Relaxed crystal structures

Gd2Mo2O7 (Fd-3m), relaxed in r2SCANh:
{"group": "Fd-3m", "origin": 2, "cell": {"a": 10.341}, "sites": [["Gd", "16c", 0, 0, 0], ["Mo", "16d", 0.5, 0.5, 0.5], ["O", "8a", 0.125, 0.125, 0.125], ["O", "48f", 0.4155, 0.125, 0.125]]}
